Relaxed structures: La2GeBr2

In La2GeBr2, every La atom was replaced by Y, Ce, Pr or Lu. Each began in the structure of La2GeBr2, and the atoms and the lattice relaxed within its symmetry.

La2GeBr2 (P-3m1), relaxed in LDA (Quantum ESPRESSO):
{"group": "P-3m1", "cell": {"a": 4.339, "c": 9.545}, "sites": [["Br", "2d", "1/3", "2/3", 0.6458], ["Ge", "1a", 0, 0, 0], ["La", "2d", "1/3", "2/3", 0.1765]]}

Y2GeBr2 (P-3m1), relaxed in LDA (Quantum ESPRESSO):
{"group": "P-3m1", "cell": {"a": 4.025, "c": 9.581}, "sites": [["Br", "2d", "1/3", "2/3", 0.656], ["Ge", "1a", 0, 0, 0], ["Y", "2d", "1/3", "2/3", 0.1654]]}

Y2GeBr2 (P-3m1), relaxed in r2SCAN+D3(BJ) (VASP):
{"group": "P-3m1", "cell": {"a": 4.116, "c": 9.804}, "sites": [["Br", "2d", "1/3", "2/3", 0.6599], ["Ge", "1a", 0, 0, 0], ["Y", "2d", "1/3", "2/3", 0.1619]]}

Ce2GeBr2 (P-3m1), spin-polarized, relaxed in r2SCAN+D3(BJ) (VASP):
{"group": "P-3m1", "cell": {"a": 4.256, "c": 9.94}, "sites": [["Br", "2d", "1/3", "2/3", 0.6514], ["Ce", "2d", "1/3", "2/3", 0.1693], ["Ge", "1a", 0, 0, 0]]}

Pr2GeBr2 (P-3m1), spin-polarized, relaxed in r2SCAN+D3(BJ) (VASP):
{"group": "P-3m1", "cell": {"a": 4.284, "c": 10.117}, "sites": [["Br", "2d", "1/3", "2/3", 0.6498], ["Ge", "1a", 0, 0, 0], ["Pr", "2d", "1/3", "2/3", 0.1767]]}

Lu2GeBr2 (P-3m1), relaxed in r2SCAN+D3(BJ) (VASP):
{"group": "P-3m1", "cell": {"a": 4.024, "c": 9.704}, "sites": [["Br", "2d", "1/3", "2/3", 0.6631], ["Ge", "1a", 0, 0, 0], ["Lu", "2d", "1/3", "2/3", 0.1579]]}

Y2GeBr2 (P-3m1), held on the lattice of La2GeBr2, relaxed in rev-vdW-DF2 (VASP):
{"group": "P-3m1", "cell": {"a": 4.404, "c": 9.851}, "sites": [["Br", "2d", "1/3", "2/3", 0.6783], ["Ge", "1a", 0, 0, 0], ["Y", "2d", "1/3", "2/3", 0.1544]]}

Y2GeBr2 (P-3m1), held on the lattice of La2GeBr2, relaxed in r2SCAN+D3(BJ) (VASP):
{"group": "P-3m1", "cell": {"a": 4.414, "c": 9.86}, "sites": [["Br", "2d", "1/3", "2/3", 0.6787], ["Ge", "1a", 0, 0, 0], ["Y", "2d", "1/3", "2/3", 0.1542]]}
